Relaxed structures from a DFT study of an adlayer of EtCp on Ir(211)

They can include metastable forms and reference structures, such as a clean host or a free molecule. Learned potentials proposed many of the starting structures, and made any amorphous part.

A slab (C7H9Ir72), relaxed in rev-vdW-DF2 with the first 36 atoms held:
88
Lattice="10.5678 0 0 -2.1136 10.3543 0 0 0 27.5" pbc="T T F"
Ir 9.511 0.863 6
Ir 7.397 2.589 6
Ir 5.284 4.314 6
Ir 3.17 6.04 6
Ir 1.057 7.766 6
Ir -1.057 9.492 6
Ir 3.523 0 6.788
Ir 1.409 1.726 6.788
Ir -0.705 3.451 6.788
Ir 7.75 5.177 6.788
Ir 5.636 6.903 6.788
Ir 3.523 8.629 6.788
Ir 5.988 0.863 7.575
Ir 3.875 2.589 7.575
Ir 1.761 4.314 7.575
Ir -0.352 6.04 7.575
Ir 8.102 7.766 7.575
Ir 5.988 9.492 7.575
Ir 0 0 8.363
Ir 8.454 1.726 8.363
Ir 6.341 3.451 8.363
Ir 4.227 5.177 8.363
Ir 2.114 6.903 8.363
Ir 0 8.629 8.363
Ir 2.466 0.863 9.151
Ir 0.352 2.589 9.151
Ir 8.806 4.314 9.151
Ir 6.693 6.04 9.151
Ir 4.579 7.766 9.151
Ir 2.466 9.492 9.151
Ir 7.045 0 9.938
Ir 4.932 1.726 9.938
Ir 2.818 3.451 9.938
Ir 0.705 5.177 9.938
Ir -1.409 6.903 9.938
Ir 7.045 8.629 9.938
Ir 9.499 0.839 10.713
Ir 7.381 2.568 10.721
Ir 5.262 4.298 10.713
Ir 3.157 6.021 10.714
Ir 1.043 7.749 10.721
Ir -1.073 9.474 10.714
Ir 1.394 1.702 11.454
Ir 9.845 3.426 11.456
Ir 7.729 5.152 11.458
Ir 5.616 6.884 11.454
Ir 3.505 8.608 11.456
Ir 1.392 10.333 11.456
Ir 5.992 0.868 12.294
Ir 3.899 2.578 12.283
Ir 1.772 4.316 12.254
Ir -0.345 6.048 12.25
Ir 8.102 7.777 12.254
Ir 5.973 9.512 12.283
Ir 0.004 0.005 13.148
Ir 8.465 1.724 13.102
Ir 6.336 3.461 13.101
Ir 4.232 5.182 13.148
Ir 2.117 6.898 13.148
Ir -0.006 8.631 13.147
Ir 2.448 0.859 13.774
Ir 0.338 2.582 13.778
Ir 8.8 4.303 13.79
Ir 6.689 6.026 13.779
Ir 4.58 7.747 13.776
Ir 2.435 9.452 13.752
Ir 2.735 3.402 14.498
Ir 0.652 5.107 14.5
Ir 9.101 6.837 14.499
Ir 7.014 8.539 14.499
Ir 4.867 1.688 14.596
Ir 4.913 10.297 14.588
H 8.174 3.465 15.729
C 7.32 0.694 16.63
C 4.957 0.752 16.564
C 4.031 10.203 16.564
C 5.447 2.111 16.665
C 6.889 2.074 16.664
H 6.336 4.858 16.677
C 7.783 3.236 16.779
H 3.98 0.427 16.919
H 3.983 9.185 16.949
H 8.307 0.385 16.974
H 4.875 2.964 17.026
H 8.702 2.951 17.318
C 7.157 4.512 17.326
H 7.905 5.316 17.357
H 6.761 4.364 18.343

A slab (C7H9Ir72), relaxed in rev-vdW-DF2 with the first 36 atoms held:
88
Lattice="10.5678 0 0 -2.1136 10.3543 0 0 0 27.5" pbc="T T F"
Ir 9.511 0.863 6
Ir 7.397 2.589 6
Ir 5.284 4.314 6
Ir 3.17 6.04 6
Ir 1.057 7.766 6
Ir -1.057 9.492 6
Ir 3.523 0 6.788
Ir 1.409 1.726 6.788
Ir -0.705 3.451 6.788
Ir 7.75 5.177 6.788
Ir 5.636 6.903 6.788
Ir 3.523 8.629 6.788
Ir 5.988 0.863 7.575
Ir 3.875 2.589 7.575
Ir 1.761 4.314 7.575
Ir -0.352 6.04 7.575
Ir 8.102 7.766 7.575
Ir 5.988 9.492 7.575
Ir 0 0 8.363
Ir 8.454 1.726 8.363
Ir 6.341 3.451 8.363
Ir 4.227 5.177 8.363
Ir 2.114 6.903 8.363
Ir 0 8.629 8.363
Ir 2.466 0.863 9.151
Ir 0.352 2.589 9.151
Ir 8.806 4.314 9.151
Ir 6.693 6.04 9.151
Ir 4.579 7.766 9.151
Ir 2.466 9.492 9.151
Ir 7.045 0 9.938
Ir 4.932 1.726 9.938
Ir 2.818 3.451 9.938
Ir 0.705 5.177 9.938
Ir -1.409 6.903 9.938
Ir 7.045 8.629 9.938
Ir 9.496 0.843 10.72
Ir 7.382 2.568 10.726
Ir 5.268 4.297 10.72
Ir 3.157 6.024 10.721
Ir 1.046 7.753 10.72
Ir -1.071 9.475 10.722
Ir 9.846 3.432 11.448
Ir 7.734 5.155 11.448
Ir 1.396 1.7 11.453
Ir 5.613 6.886 11.453
Ir 3.495 8.614 11.48
Ir 1.4 10.325 11.481
Ir 5.991 0.866 12.281
Ir 3.899 2.581 12.275
Ir 1.771 4.315 12.253
Ir -0.345 6.05 12.253
Ir 8.102 7.776 12.253
Ir 5.973 9.515 12.277
Ir 8.452 1.738 13.143
Ir 6.35 3.451 13.135
Ir 2.111 6.899 13.141
Ir -0.003 8.625 13.14
Ir 10.553 0.003 13.15
Ir 4.232 5.164 13.15
Ir 2.409 0.868 13.759
Ir 0.33 2.577 13.776
Ir 8.801 4.305 13.769
Ir 6.685 6.019 13.774
Ir 4.595 7.712 13.759
Ir 2.435 9.452 13.888
Ir 2.729 3.411 14.495
Ir 0.642 5.105 14.501
Ir 9.1 6.827 14.5
Ir 7.024 8.532 14.494
Ir 4.842 1.68 14.554
Ir 4.908 10.262 14.556
C 2.545 9.591 16.073
H 6.52 4.06 16.174
C 4.292 0.658 16.373
C 4.013 9.526 16.375
H 1.897 8.792 16.454
C 6.62 0.497 16.65
H 3.294 0.927 16.726
C 5.471 1.433 16.68
H 4.485 8.61 16.732
H 7.556 0.715 17.166
C 6.626 3.657 17.193
H 7.61 3.167 17.25
H 4.516 3.2 17.402
C 5.488 2.689 17.511
H 6.628 4.501 17.898
H 5.56 2.374 18.571

A slab (C7H9Ir72), relaxed in rev-vdW-DF2 with the first 36 atoms held:
88
Lattice="10.5678 0 0 -2.1136 10.3543 0 0 0 27.5" pbc="T T F"
Ir 9.511 0.863 6
Ir 7.397 2.589 6
Ir 5.284 4.314 6
Ir 3.17 6.04 6
Ir 1.057 7.766 6
Ir -1.057 9.492 6
Ir 3.523 0 6.788
Ir 1.409 1.726 6.788
Ir -0.705 3.451 6.788
Ir 7.75 5.177 6.788
Ir 5.636 6.903 6.788
Ir 3.523 8.629 6.788
Ir 5.988 0.863 7.575
Ir 3.875 2.589 7.575
Ir 1.761 4.314 7.575
Ir -0.352 6.04 7.575
Ir 8.102 7.766 7.575
Ir 5.988 9.492 7.575
Ir 0 0 8.363
Ir 8.454 1.726 8.363
Ir 6.341 3.451 8.363
Ir 4.227 5.177 8.363
Ir 2.114 6.903 8.363
Ir 0 8.629 8.363
Ir 2.466 0.863 9.151
Ir 0.352 2.589 9.151
Ir 8.806 4.314 9.151
Ir 6.693 6.04 9.151
Ir 4.579 7.766 9.151
Ir 2.466 9.492 9.151
Ir 7.045 0 9.938
Ir 4.932 1.726 9.938
Ir 2.818 3.451 9.938
Ir 0.705 5.177 9.938
Ir -1.409 6.903 9.938
Ir 7.045 8.629 9.938
Ir 9.497 0.846 10.722
Ir 7.387 2.575 10.72
Ir 5.271 4.297 10.721
Ir 3.157 6.021 10.719
Ir 1.041 7.747 10.726
Ir -1.072 9.473 10.721
Ir 3.505 8.609 11.449
Ir 1.394 10.333 11.448
Ir 1.386 1.707 11.453
Ir 9.836 3.437 11.481
Ir 7.741 5.146 11.481
Ir 5.624 6.878 11.453
Ir 5.996 0.872 12.254
Ir 3.87 2.599 12.258
Ir 1.751 4.335 12.273
Ir -0.35 6.043 12.276
Ir 8.129 7.755 12.275
Ir 5.999 9.492 12.253
Ir 8.451 1.721 13.141
Ir 6.337 3.447 13.143
Ir 4.216 5.183 13.143
Ir 2.113 6.912 13.141
Ir 0.012 8.63 13.143
Ir -2.109 10.34 13.152
Ir 2.459 0.837 13.775
Ir 0.368 2.532 13.758
Ir 6.639 6.043 13.76
Ir 4.56 7.753 13.776
Ir 2.459 9.48 13.771
Ir 8.77 4.277 13.897
Ir 4.877 1.645 14.502
Ir 2.807 3.359 14.497
Ir 0.67 5.081 14.537
Ir 6.956 8.587 14.494
Ir 4.869 10.281 14.501
Ir 9.077 6.865 14.552
C 8.913 4.432 16.086
C -0.185 4.345 16.372
C 8.57 5.861 16.386
H 8.258 3.643 16.478
H 3.003 4.562 16.522
C -0.787 6.601 16.631
H 0.271 3.412 16.709
C 0.355 5.656 16.655
H 7.588 6.148 16.761
H 2.074 6.88 16.977
H -0.737 7.568 17.136
C 1.61 5.984 17.426
C 2.635 4.862 17.533
H 2.222 3.966 18.02
H 3.518 5.187 18.101
H 1.298 6.283 18.446

A slab (C7H9Ir72), relaxed in rev-vdW-DF2 with the first 36 atoms held:
88
Lattice="10.5678 0 0 -2.1136 10.3543 0 0 0 27.5" pbc="T T F"
Ir 9.511 0.863 6
Ir 7.397 2.589 6
Ir 5.284 4.314 6
Ir 3.17 6.04 6
Ir 1.057 7.766 6
Ir -1.057 9.492 6
Ir 3.523 0 6.788
Ir 1.409 1.726 6.788
Ir -0.705 3.451 6.788
Ir 7.75 5.177 6.788
Ir 5.636 6.903 6.788
Ir 3.523 8.629 6.788
Ir 5.988 0.863 7.575
Ir 3.875 2.589 7.575
Ir 1.761 4.314 7.575
Ir -0.352 6.04 7.575
Ir 8.102 7.766 7.575
Ir 5.988 9.492 7.575
Ir 0 0 8.363
Ir 8.454 1.726 8.363
Ir 6.341 3.451 8.363
Ir 4.227 5.177 8.363
Ir 2.114 6.903 8.363
Ir 0 8.629 8.363
Ir 2.466 0.863 9.151
Ir 0.352 2.589 9.151
Ir 8.806 4.314 9.151
Ir 6.693 6.04 9.151
Ir 4.579 7.766 9.151
Ir 2.466 9.492 9.151
Ir 7.045 0 9.938
Ir 4.932 1.726 9.938
Ir 2.818 3.451 9.938
Ir 0.705 5.177 9.938
Ir -1.409 6.903 9.938
Ir 7.045 8.629 9.938
Ir 9.498 0.843 10.716
Ir 7.383 2.571 10.718
Ir 5.268 4.297 10.715
Ir 3.156 6.016 10.719
Ir 1.039 7.745 10.72
Ir -1.075 9.474 10.716
Ir 1.391 10.334 11.45
Ir 1.389 1.706 11.454
Ir 9.847 3.428 11.456
Ir 7.732 5.158 11.456
Ir 5.621 6.877 11.455
Ir 3.504 8.602 11.457
Ir 5.998 0.87 12.249
Ir 3.874 2.6 12.256
Ir 1.739 4.34 12.3
Ir -0.35 6.042 12.276
Ir 8.125 7.755 12.286
Ir 6 9.491 12.255
Ir 8.457 1.718 13.149
Ir 6.341 3.452 13.149
Ir 4.227 5.179 13.146
Ir 2.12 6.908 13.112
Ir 0.008 8.637 13.116
Ir -2.112 10.346 13.145
Ir 8.774 4.274 13.745
Ir 2.462 0.838 13.775
Ir 0.355 2.557 13.772
Ir 6.667 6.031 13.777
Ir 4.567 7.756 13.779
Ir 2.462 9.485 13.773
Ir 4.875 1.651 14.499
Ir 2.796 3.348 14.497
Ir 6.964 8.575 14.501
Ir 4.875 10.282 14.501
Ir 0.691 5.122 14.615
Ir 9.128 6.867 14.559
H -0.009 2.181 16.302
C 0.978 6.552 16.323
H 1.934 7.072 16.328
H 8.394 3.515 16.428
C -0.331 7.254 16.368
C 9.236 6.236 16.615
H -0.412 8.305 16.649
C -0.624 4.94 16.741
C 0.786 5.191 16.771
C 9.227 3.688 17.137
H 8.285 6.395 17.127
H 1.546 4.527 17.179
C -0.491 2.432 17.265
H 9.451 1.574 17.549
H 0.303 2.546 18.018
H 8.731 3.911 18.103

A slab (C7H9Ir72), relaxed in rev-vdW-DF2 with the first 36 atoms held:
88
Lattice="10.5678 0 0 -2.1136 10.3543 0 0 0 27.5" pbc="T T F"
Ir 9.511 0.863 6
Ir 7.397 2.589 6
Ir 5.284 4.314 6
Ir 3.17 6.04 6
Ir 1.057 7.766 6
Ir -1.057 9.492 6
Ir 3.523 0 6.788
Ir 1.409 1.726 6.788
Ir -0.705 3.451 6.788
Ir 7.75 5.177 6.788
Ir 5.636 6.903 6.788
Ir 3.523 8.629 6.788
Ir 5.988 0.863 7.575
Ir 3.875 2.589 7.575
Ir 1.761 4.314 7.575
Ir -0.352 6.04 7.575
Ir 8.102 7.766 7.575
Ir 5.988 9.492 7.575
Ir 0 0 8.363
Ir 8.454 1.726 8.363
Ir 6.341 3.451 8.363
Ir 4.227 5.177 8.363
Ir 2.114 6.903 8.363
Ir 0 8.629 8.363
Ir 2.466 0.863 9.151
Ir 0.352 2.589 9.151
Ir 8.806 4.314 9.151
Ir 6.693 6.04 9.151
Ir 4.579 7.766 9.151
Ir 2.466 9.492 9.151
Ir 7.045 0 9.938
Ir 4.932 1.726 9.938
Ir 2.818 3.451 9.938
Ir 0.705 5.177 9.938
Ir -1.409 6.903 9.938
Ir 7.045 8.629 9.938
Ir 9.5 0.85 10.72
Ir 7.385 2.572 10.722
Ir 5.27 4.295 10.72
Ir 3.154 6.021 10.726
Ir 1.041 7.748 10.72
Ir -1.07 9.475 10.722
Ir 5.619 6.883 11.449
Ir 3.507 8.607 11.448
Ir 1.381 1.711 11.482
Ir 9.855 3.421 11.481
Ir 7.737 5.151 11.453
Ir 1.387 10.336 11.453
Ir 5.988 0.872 12.253
Ir 3.863 2.611 12.273
Ir 1.762 4.317 12.277
Ir -0.328 6.031 12.274
Ir 8.111 7.767 12.253
Ir 5.996 9.501 12.254
Ir 8.452 1.722 13.142
Ir 4.226 5.188 13.14
Ir 2.125 6.904 13.141
Ir 0.005 8.615 13.15
Ir 8.451 10.351 13.142
Ir 6.327 3.453 13.15
Ir 2.482 0.809 13.76
Ir 8.751 4.318 13.759
Ir 6.672 6.027 13.776
Ir 4.571 7.755 13.771
Ir 2.458 9.467 13.775
Ir 0.322 2.55 13.9
Ir 4.91 1.629 14.493
Ir 2.793 3.36 14.543
Ir 0.619 5.139 14.55
Ir 9.068 6.862 14.494
Ir 6.982 8.555 14.501
Ir 4.873 10.277 14.501
C 0.468 2.709 16.093
C 1.938 2.65 16.384
C 0.1 4.133 16.384
H -0.177 1.912 16.483
C 1.294 4.897 16.634
H 2.412 1.736 16.748
C 2.453 3.975 16.65
H -0.893 4.406 16.744
H 4.116 5.263 17.025
H 1.323 5.867 17.133
H 4.484 3.541 17.162
C 3.72 4.302 17.394
C 3.49 4.372 18.911
H 2.755 5.147 19.171
H 3.12 3.411 19.299
H 4.429 4.61 19.431

A slab (C14H18Ir72), relaxed in rev-vdW-DF2 with the first 36 atoms held:
104
Lattice="10.5678 0 0 -2.1136 10.3543 0 0 0 27.5" pbc="T T F"
Ir 9.511 0.863 6
Ir 7.397 2.589 6
Ir 5.284 4.314 6
Ir 3.17 6.04 6
Ir 1.057 7.766 6
Ir -1.057 9.492 6
Ir 3.523 0 6.788
Ir 1.409 1.726 6.788
Ir -0.705 3.451 6.788
Ir 7.75 5.177 6.788
Ir 5.636 6.903 6.788
Ir 3.523 8.629 6.788
Ir 5.988 0.863 7.575
Ir 3.875 2.589 7.575
Ir 1.761 4.314 7.575
Ir -0.352 6.04 7.575
Ir 8.102 7.766 7.575
Ir 5.988 9.492 7.575
Ir 0 0 8.363
Ir 8.454 1.726 8.363
Ir 6.341 3.451 8.363
Ir 4.227 5.177 8.363
Ir 2.114 6.903 8.363
Ir 0 8.629 8.363
Ir 2.466 0.863 9.151
Ir 0.352 2.589 9.151
Ir 8.806 4.314 9.151
Ir 6.693 6.04 9.151
Ir 4.579 7.766 9.151
Ir 2.466 9.492 9.151
Ir 7.045 0 9.938
Ir 4.932 1.726 9.938
Ir 2.818 3.451 9.938
Ir 0.705 5.177 9.938
Ir -1.409 6.903 9.938
Ir 7.045 8.629 9.938
Ir 9.498 0.846 10.722
Ir 7.385 2.574 10.727
Ir 5.27 4.297 10.722
Ir 3.158 6.023 10.722
Ir 1.045 7.751 10.727
Ir -1.07 9.474 10.722
Ir 1.396 1.709 11.45
Ir 9.838 3.446 11.474
Ir 7.75 5.152 11.472
Ir 5.623 6.886 11.45
Ir 3.497 8.623 11.475
Ir 1.409 10.329 11.472
Ir 5.993 0.868 12.278
Ir 3.894 2.58 12.276
Ir 1.754 4.331 12.271
Ir -0.347 6.045 12.278
Ir 8.121 7.758 12.276
Ir 5.981 9.508 12.271
Ir 8.455 1.733 13.13
Ir 6.351 3.454 13.13
Ir 4.223 5.173 13.148
Ir 2.115 6.911 13.131
Ir 0.01 8.631 13.131
Ir 8.45 10.351 13.148
Ir 2.419 0.852 13.756
Ir 0.357 2.536 13.754
Ir 6.646 6.029 13.756
Ir 4.585 7.713 13.754
Ir 8.768 4.282 13.909
Ir 2.425 9.461 13.909
Ir 2.775 3.392 14.488
Ir 0.674 5.082 14.545
Ir 7.001 8.568 14.488
Ir 4.901 10.258 14.545
Ir 4.861 1.698 14.553
Ir 9.087 6.873 14.554
C 8.905 4.459 16.092
C 2.558 9.645 16.092
C 4.364 0.728 16.393
C -0.194 4.348 16.375
C 8.587 5.895 16.391
C 4.026 9.523 16.373
H 8.236 3.691 16.499
H 1.883 8.881 16.499
C 5.595 1.44 16.631
H 2.938 4.399 16.63
C -0.756 6.615 16.631
H 7.155 9.537 16.64
C 6.714 0.465 16.658
H 0.25 3.407 16.704
C 0.37 5.649 16.658
H 4.464 8.578 16.699
H 3.392 1.037 16.78
H 7.611 6.196 16.775
H 8.517 1.574 16.969
H 2.157 6.781 16.969
H 5.664 2.405 17.138
H -0.694 7.58 17.141
C 7.971 0.743 17.448
C 1.625 5.941 17.447
C 2.585 4.77 17.622
C 6.799 9.912 17.63
H 2.116 3.927 18.152
H 3.48 5.076 18.184
H 6.313 9.075 18.154
H 7.693 10.203 18.2
H 7.663 1.115 18.446
H 1.314 6.304 18.447

A slab (C14H18Ir72), relaxed in rev-vdW-DF2 with the first 36 atoms held:
104
Lattice="10.5678 0 0 -2.1136 10.3543 0 0 0 27.5" pbc="T T F"
Ir 9.511 0.863 6
Ir 7.397 2.589 6
Ir 5.284 4.314 6
Ir 3.17 6.04 6
Ir 1.057 7.766 6
Ir -1.057 9.492 6
Ir 3.523 0 6.788
Ir 1.409 1.726 6.788
Ir -0.705 3.451 6.788
Ir 7.75 5.177 6.788
Ir 5.636 6.903 6.788
Ir 3.523 8.629 6.788
Ir 5.988 0.863 7.575
Ir 3.875 2.589 7.575
Ir 1.761 4.314 7.575
Ir -0.352 6.04 7.575
Ir 8.102 7.766 7.575
Ir 5.988 9.492 7.575
Ir 0 0 8.363
Ir 8.454 1.726 8.363
Ir 6.341 3.451 8.363
Ir 4.227 5.177 8.363
Ir 2.114 6.903 8.363
Ir 0 8.629 8.363
Ir 2.466 0.863 9.151
Ir 0.352 2.589 9.151
Ir 8.806 4.314 9.151
Ir 6.693 6.04 9.151
Ir 4.579 7.766 9.151
Ir 2.466 9.492 9.151
Ir 7.045 0 9.938
Ir 4.932 1.726 9.938
Ir 2.818 3.451 9.938
Ir 0.705 5.177 9.938
Ir -1.409 6.903 9.938
Ir 7.045 8.629 9.938
Ir 9.503 0.845 10.716
Ir 7.383 2.568 10.726
Ir 5.263 4.296 10.713
Ir 3.157 6.018 10.719
Ir 1.041 7.75 10.719
Ir -1.073 9.479 10.717
Ir 5.622 6.891 11.446
Ir 3.51 8.614 11.449
Ir 1.386 1.718 11.484
Ir 9.86 3.424 11.484
Ir 7.736 5.152 11.457
Ir 1.393 10.344 11.451
Ir 5.994 0.871 12.295
Ir 3.885 2.592 12.315
Ir 1.767 4.313 12.273
Ir -0.326 6.033 12.266
Ir 8.109 7.772 12.253
Ir 5.971 9.515 12.281
Ir 0.001 0.009 13.146
Ir 8.465 1.726 13.104
Ir 6.327 3.462 13.102
Ir 4.234 5.193 13.134
Ir 2.13 6.901 13.135
Ir 0.001 8.624 13.141
Ir 2.438 9.438 13.743
Ir 2.465 0.819 13.756
Ir 8.76 4.319 13.772
Ir 6.677 6.027 13.772
Ir 4.582 7.746 13.766
Ir 0.305 2.571 13.938
Ir 2.784 3.397 14.539
Ir 0.632 5.167 14.535
Ir 9.072 6.878 14.488
Ir 7.011 8.54 14.497
Ir 4.884 1.639 14.602
Ir 4.925 10.285 14.586
H 8.034 3.432 15.84
C 0.477 2.84 16.135
C 1.95 2.746 16.393
C 0.158 4.285 16.415
C 4.917 0.557 16.531
H 5.994 4.724 16.483
H -0.141 7.477 16.526
C 4.048 10.09 16.54
C 7.274 0.661 16.639
H -0.172 2.066 16.567
C 2.49 4.07 16.595
C 1.372 5.038 16.629
C 5.304 1.937 16.71
C 6.739 2.005 16.7
H 3.95 0.144 16.819
H 2.397 1.828 16.775
C 7.538 3.237 16.839
H -0.808 4.603 16.801
H 2.317 6.936 16.825
H 4.062 9.066 16.913
H 8.277 0.413 16.988
H 4.678 2.727 17.116
H 3.436 4.306 17.088
C 6.761 4.485 17.24
H 7.429 5.357 17.298
C 1.539 6.353 17.351
H 8.378 3.038 17.527
C 0.279 7.195 17.513
H -0.503 6.659 18.074
H 0.5 8.127 18.054
H 6.27 4.362 18.218
H 1.955 6.125 18.353

A slab (C14H18Ir72), relaxed in rev-vdW-DF2 with the first 36 atoms held:
104
Lattice="10.5678 0 0 -2.1136 10.3543 0 0 0 27.5" pbc="T T F"
Ir 9.511 0.863 6
Ir 7.397 2.589 6
Ir 5.284 4.314 6
Ir 3.17 6.04 6
Ir 1.057 7.766 6
Ir -1.057 9.492 6
Ir 3.523 0 6.788
Ir 1.409 1.726 6.788
Ir -0.705 3.451 6.788
Ir 7.75 5.177 6.788
Ir 5.636 6.903 6.788
Ir 3.523 8.629 6.788
Ir 5.988 0.863 7.575
Ir 3.875 2.589 7.575
Ir 1.761 4.314 7.575
Ir -0.352 6.04 7.575
Ir 8.102 7.766 7.575
Ir 5.988 9.492 7.575
Ir 0 0 8.363
Ir 8.454 1.726 8.363
Ir 6.341 3.451 8.363
Ir 4.227 5.177 8.363
Ir 2.114 6.903 8.363
Ir 0 8.629 8.363
Ir 2.466 0.863 9.151
Ir 0.352 2.589 9.151
Ir 8.806 4.314 9.151
Ir 6.693 6.04 9.151
Ir 4.579 7.766 9.151
Ir 2.466 9.492 9.151
Ir 7.045 0 9.938
Ir 4.932 1.726 9.938
Ir 2.818 3.451 9.938
Ir 0.705 5.177 9.938
Ir -1.409 6.903 9.938
Ir 7.045 8.629 9.938
Ir 9.498 0.846 10.722
Ir 7.385 2.574 10.727
Ir 5.27 4.297 10.722
Ir 3.158 6.024 10.722
Ir 1.045 7.751 10.728
Ir -1.071 9.474 10.723
Ir 1.395 1.708 11.45
Ir 9.838 3.446 11.474
Ir 7.749 5.152 11.472
Ir 5.623 6.886 11.45
Ir 3.497 8.623 11.475
Ir 1.409 10.329 11.472
Ir 5.992 0.868 12.278
Ir 3.893 2.581 12.275
Ir 1.755 4.331 12.27
Ir -0.347 6.045 12.278
Ir 8.125 7.756 12.272
Ir 5.981 9.51 12.27
Ir 8.455 1.734 13.13
Ir 6.35 3.453 13.13
Ir 4.223 5.174 13.147
Ir 2.114 6.911 13.131
Ir 0.011 8.631 13.131
Ir 8.447 10.346 13.155
Ir 2.418 0.852 13.755
Ir 0.356 2.535 13.753
Ir 6.646 6.031 13.757
Ir 4.586 7.714 13.755
Ir 8.766 4.283 13.907
Ir 2.429 9.459 13.909
Ir 2.774 3.391 14.488
Ir 0.673 5.08 14.544
Ir 6.996 8.564 14.488
Ir 4.907 10.259 14.549
Ir 4.859 1.696 14.552
Ir 9.086 6.875 14.555
C 8.901 4.459 16.09
C 2.56 9.642 16.094
C 4.352 0.724 16.391
C -0.199 4.338 16.371
C 8.593 5.896 16.393
C 4.028 9.538 16.379
H 8.227 3.694 16.494
H 1.891 8.873 16.5
C 5.573 1.45 16.634
H 2.934 4.364 16.631
C -0.745 6.608 16.632
C 6.702 0.488 16.652
H 0.24 3.393 16.695
C 0.375 5.634 16.658
H 4.481 8.606 16.726
H 3.373 1.024 16.767
H 7.62 6.203 16.781
H 8.472 1.637 17.036
H 2.172 6.75 16.976
H 5.628 2.418 17.135
H -0.676 7.572 17.14
H 6.553 10.255 17.24
C 7.971 0.736 17.426
C 1.631 5.913 17.45
C 2.579 4.731 17.623
H 2.099 3.89 18.145
H 3.473 5.025 18.192
H 1.321 6.276 18.451
C 7.714 0.886 18.933
H 7.056 1.742 19.145
H 5.118 10.339 19.341
H 8.658 1.044 19.474

A slab (C14H18Ir72), relaxed in rev-vdW-DF2 with the first 36 atoms held:
104
Lattice="10.5678 0 0 -2.1136 10.3543 0 0 0 27.5" pbc="T T F"
Ir 9.511 0.863 6
Ir 7.397 2.589 6
Ir 5.284 4.314 6
Ir 3.17 6.04 6
Ir 1.057 7.766 6
Ir -1.057 9.492 6
Ir 3.523 0 6.788
Ir 1.409 1.726 6.788
Ir -0.705 3.451 6.788
Ir 7.75 5.177 6.788
Ir 5.636 6.903 6.788
Ir 3.523 8.629 6.788
Ir 5.988 0.863 7.575
Ir 3.875 2.589 7.575
Ir 1.761 4.314 7.575
Ir -0.352 6.04 7.575
Ir 8.102 7.766 7.575
Ir 5.988 9.492 7.575
Ir 0 0 8.363
Ir 8.454 1.726 8.363
Ir 6.341 3.451 8.363
Ir 4.227 5.177 8.363
Ir 2.114 6.903 8.363
Ir 0 8.629 8.363
Ir 2.466 0.863 9.151
Ir 0.352 2.589 9.151
Ir 8.806 4.314 9.151
Ir 6.693 6.04 9.151
Ir 4.579 7.766 9.151
Ir 2.466 9.492 9.151
Ir 7.045 0 9.938
Ir 4.932 1.726 9.938
Ir 2.818 3.451 9.938
Ir 0.705 5.177 9.938
Ir -1.409 6.903 9.938
Ir 7.045 8.629 9.938
Ir 9.502 0.84 10.711
Ir 7.38 2.569 10.716
Ir 5.262 4.294 10.709
Ir 3.154 6.017 10.717
Ir 1.039 7.749 10.72
Ir -1.071 9.474 10.711
Ir 1.403 1.706 11.455
Ir 9.848 3.435 11.454
Ir 7.732 5.153 11.456
Ir 5.619 6.886 11.454
Ir 3.506 8.612 11.455
Ir 1.396 10.341 11.454
Ir 5.99 0.87 12.295
Ir 3.881 2.596 12.328
Ir 1.767 4.315 12.286
Ir -0.325 6.031 12.281
Ir 8.11 7.773 12.252
Ir 5.97 9.515 12.278
Ir 0.01 0.001 13.148
Ir 8.467 1.727 13.098
Ir 6.338 3.462 13.092
Ir 4.236 5.191 13.12
Ir 2.122 6.905 13.124
Ir 0.001 8.632 13.149
Ir 0.315 2.552 13.747
Ir 2.457 0.842 13.773
Ir 8.784 4.309 13.785
Ir 6.683 6.03 13.775
Ir 4.585 7.754 13.773
Ir 2.448 9.447 13.755
Ir 9.076 6.863 14.495
Ir 7.02 8.542 14.496
Ir 4.902 1.663 14.596
Ir 2.781 3.436 14.578
Ir 0.652 5.139 14.569
Ir 4.942 10.306 14.59
H 8.246 3.522 15.796
H 1.699 0.563 16.434
H 10.145 1.909 16.361
C 2.914 4.665 16.39
H 6.23 4.857 16.395
C 1.693 5.514 16.414
H 3.912 5.081 16.529
C 5.02 0.735 16.566
C 7.388 0.74 16.626
H 1.727 6.581 16.639
C 4.117 10.217 16.575
C 5.487 2.103 16.65
C 6.919 2.107 16.661
C 0.575 4.635 16.721
C 2.506 3.325 16.765
C 7.726 3.332 16.795
H 4.055 0.384 16.933
C 1.09 3.292 16.887
H 8.383 0.442 16.955
H 4.933 2.961 17.017
H 4.1 9.205 16.98
H -0.384 4.958 17.123
C 0.307 2.056 17.184
H 3.128 2.531 17.161
C 6.963 4.594 17.176
H 7.652 5.448 17.256
C 1.124 0.779 17.352
H 8.558 3.149 17.489
H -1.652 10.272 17.522
H -0.303 2.238 18.09
H 6.439 4.48 18.138
H 1.821 0.847 18.203
